Relaxed structures from a DFT study of these cases:
- Cu in place of one Mo atom in the top plane of the Mo(100) surface
- Cu in place of one Mo atom 1.4 Å below the Mo(100) surface
- Cu in place of one Mo atom 3.0 Å below the Mo(100) surface
- Cu in place of one Mo atom 4.6 Å below the Mo(100) surface

They can include metastable forms, forms that only their symmetry keeps from distorting, and reference structures, such as a clean host or a free molecule. Many lattices were held, and may come from another functional. Learned potentials proposed many of the starting structures, and made any amorphous part.

A slab (1 Cu and 55 Mo atoms), relaxed in rev-vdW-DF2 with the first 16 atoms held:
56
Lattice="8.9059 0 0 0 8.9059 0 0 0 22.9" pbc="T T F"
Mo 2.227 0 5.5
Mo 6.679 0 5.5
Mo 0 2.227 5.5
Mo 4.453 2.227 5.5
Mo 2.227 4.453 5.5
Mo 6.679 4.453 5.5
Mo 0 6.679 5.5
Mo 4.453 6.679 5.5
Mo 0 0 7.074
Mo 4.453 0 7.074
Mo 2.227 2.227 7.074
Mo 6.679 2.227 7.074
Mo 0 4.453 7.074
Mo 4.453 4.453 7.074
Mo 2.227 6.679 7.074
Mo 6.679 6.679 7.074
Mo 2.227 0 8.618
Mo 6.679 0 8.618
Mo 0 2.226 8.612
Mo 4.453 2.226 8.624
Mo 2.227 4.453 8.618
Mo 6.679 4.453 8.618
Mo 0 6.679 8.624
Mo 4.453 6.679 8.639
Mo 2.23 2.226 10.213
Mo 6.676 2.226 10.213
Mo 0 4.457 10.214
Mo 4.453 4.462 10.214
Mo 2.236 6.679 10.215
Mo 6.67 6.679 10.215
Mo 0 8.902 10.213
Mo 4.453 8.896 10.215
Mo 0 2.226 11.745
Mo 2.227 0 11.758
Mo 6.679 0 11.758
Mo 4.453 2.226 11.757
Mo 2.227 4.453 11.758
Mo 6.679 4.453 11.758
Mo 0 6.679 11.757
Mo 4.453 6.679 11.81
Mo 0 0.009 13.39
Mo 4.453 0.03 13.374
Mo 2.217 2.226 13.39
Mo 6.688 2.226 13.391
Mo 0 4.444 13.391
Mo 4.453 4.423 13.373
Mo 2.197 6.679 13.373
Mo 6.709 6.679 13.373
Mo 0 2.226 14.746
Mo 2.255 4.48 14.745
Mo 6.652 4.479 14.745
Mo 2.253 8.878 14.745
Mo 6.653 8.879 14.745
Mo 4.452 2.227 14.755
Cu 4.453 6.679 14.766
Mo 8.905 6.68 14.755

A slab (1 Cu and 55 Mo atoms), relaxed in rev-vdW-DF2 with the first 16 atoms held:
56
Lattice="8.9059 0 0 0 8.9059 0 0 0 22.9" pbc="T T F"
Mo 2.227 0 5.5
Mo 6.679 0 5.5
Mo 0 2.227 5.5
Mo 4.453 2.227 5.5
Mo 2.227 4.453 5.5
Mo 6.679 4.453 5.5
Mo 0 6.679 5.5
Mo 4.453 6.679 5.5
Mo 0 0 7.074
Mo 4.453 0 7.074
Mo 2.227 2.227 7.074
Mo 6.679 2.227 7.074
Mo 0 4.453 7.074
Mo 4.453 4.453 7.074
Mo 2.227 6.679 7.074
Mo 6.679 6.679 7.074
Mo 2.227 0.004 8.612
Mo 6.68 0.001 8.628
Mo 0.001 2.227 8.621
Mo 4.449 2.226 8.612
Mo 2.226 4.452 8.621
Mo 6.68 4.451 8.633
Mo 0.002 6.679 8.633
Mo 4.452 6.678 8.629
Mo 0.003 0.002 10.211
Mo 6.672 2.224 10.21
Mo 4.451 4.45 10.211
Mo 0 4.453 10.203
Mo 2.229 6.687 10.21
Mo 6.683 6.676 10.202
Mo 4.457 8.902 10.209
Mo 2.223 2.23 10.251
Mo 2.24 0.011 11.737
Mo 4.442 2.213 11.738
Mo 8.892 2.219 11.76
Mo 2.234 4.467 11.761
Mo 6.681 4.459 11.795
Mo 4.458 6.67 11.781
Mo 8.901 6.678 11.795
Mo 6.688 8.901 11.781
Mo 0.057 4.395 13.346
Mo 0.094 0.039 13.37
Mo 4.441 0.012 13.362
Mo 6.635 2.22 13.363
Cu 2.151 2.302 13.419
Mo 4.414 4.359 13.37
Mo 2.233 6.724 13.364
Mo 6.663 6.697 13.352
Mo 6.921 0.085 14.799
Mo 4.496 2.095 14.76
Mo 8.641 2.186 14.82
Mo 6.874 4.609 14.822
Mo 2.265 4.718 14.819
Mo 4.371 6.434 14.799
Mo 8.756 6.479 14.821
Mo 2.355 8.865 14.76

A slab (1 Cu and 55 Mo atoms), relaxed in rev-vdW-DF2 with the first 16 atoms held:
56
Lattice="8.9059 0 0 0 8.9059 0 0 0 22.9" pbc="T T F"
Mo 2.227 0 5.5
Mo 6.679 0 5.5
Mo 0 2.227 5.5
Mo 4.453 2.227 5.5
Mo 2.227 4.453 5.5
Mo 6.679 4.453 5.5
Mo 0 6.679 5.5
Mo 4.453 6.679 5.5
Mo 0 0 7.074
Mo 4.453 0 7.074
Mo 2.227 2.227 7.074
Mo 6.679 2.227 7.074
Mo 0 4.453 7.074
Mo 4.453 4.453 7.074
Mo 2.227 6.679 7.074
Mo 6.679 6.679 7.074
Mo 2.226 0 8.625
Mo 6.682 0 8.624
Mo 4.456 2.231 8.623
Mo 8.901 2.23 8.617
Mo 2.228 4.453 8.629
Mo 4.456 6.675 8.622
Mo 8.901 6.676 8.617
Mo 6.682 4.453 8.673
Mo 0.004 0 10.213
Mo 4.449 0 10.208
Mo 2.227 2.223 10.21
Mo 6.677 2.208 10.201
Mo 0.025 4.453 10.202
Mo 4.436 4.452 10.201
Mo 2.227 6.682 10.21
Mo 6.677 6.697 10.201
Mo 6.692 0 11.748
Mo 8.878 2.252 11.745
Cu 6.71 4.454 11.726
Mo 8.879 6.653 11.745
Mo 2.221 -0.001 11.774
Mo 4.471 2.237 11.763
Mo 2.227 4.453 11.767
Mo 4.471 6.668 11.762
Mo 4.485 4.452 13.345
Mo 4.494 8.905 13.35
Mo 8.896 0 13.383
Mo 2.196 2.238 13.358
Mo 6.684 2.214 13.376
Mo 0.009 4.453 13.391
Mo 2.196 6.667 13.359
Mo 6.684 6.692 13.377
Mo 8.841 2.22 14.749
Mo 6.749 4.455 14.689
Mo 8.837 6.687 14.749
Mo 2.473 -0.001 14.812
Mo 6.767 0.005 14.779
Mo 4.222 2.185 14.804
Mo 2.499 4.451 14.819
Mo 4.225 6.713 14.802

A slab (1 Cu and 55 Mo atoms), relaxed in rev-vdW-DF2 with the first 16 atoms held:
56
Lattice="8.9059 0 0 0 8.9059 0 0 0 22.9" pbc="T T F"
Mo 2.227 0 5.5
Mo 6.679 0 5.5
Mo 0 2.227 5.5
Mo 4.453 2.227 5.5
Mo 2.227 4.453 5.5
Mo 6.679 4.453 5.5
Mo 0 6.679 5.5
Mo 4.453 6.679 5.5
Mo 0 0 7.074
Mo 4.453 0 7.074
Mo 2.227 2.227 7.074
Mo 6.679 2.227 7.074
Mo 0 4.453 7.074
Mo 4.453 4.453 7.074
Mo 2.227 6.679 7.074
Mo 6.679 6.679 7.074
Mo 2.239 0 8.606
Mo 6.67 0 8.61
Mo 4.452 2.23 8.624
Mo 8.904 2.237 8.606
Mo 2.233 4.453 8.624
Mo 6.679 4.453 8.625
Mo 4.452 6.676 8.624
Mo 8.904 6.669 8.606
Cu 0.011 0 10.189
Mo 4.456 0 10.203
Mo 2.198 2.2 10.199
Mo 6.704 2.202 10.201
Mo 4.454 4.453 10.209
Mo 8.904 4.453 10.21
Mo 2.198 6.706 10.198
Mo 6.704 6.704 10.201
Mo 2.254 0 11.77
Mo 6.684 0 11.784
Mo 4.452 2.231 11.76
Mo 8.902 2.248 11.774
Mo 2.236 4.453 11.754
Mo 6.68 4.453 11.766
Mo 4.452 6.675 11.759
Mo 8.902 6.658 11.774
Mo 0.029 0 13.279
Mo 4.472 0 13.354
Mo 2.208 2.228 13.352
Mo 6.653 2.234 13.356
Mo 0.034 4.453 13.371
Mo 4.465 4.453 13.369
Mo 2.209 6.678 13.351
Mo 6.653 6.672 13.356
Mo 2.419 0 14.788
Mo 6.956 0 14.797
Mo 4.248 2.197 14.787
Mo 8.687 2.178 14.795
Mo 2.413 4.453 14.781
Mo 6.902 4.453 14.792
Mo 4.249 6.709 14.787
Mo 8.688 6.727 14.795
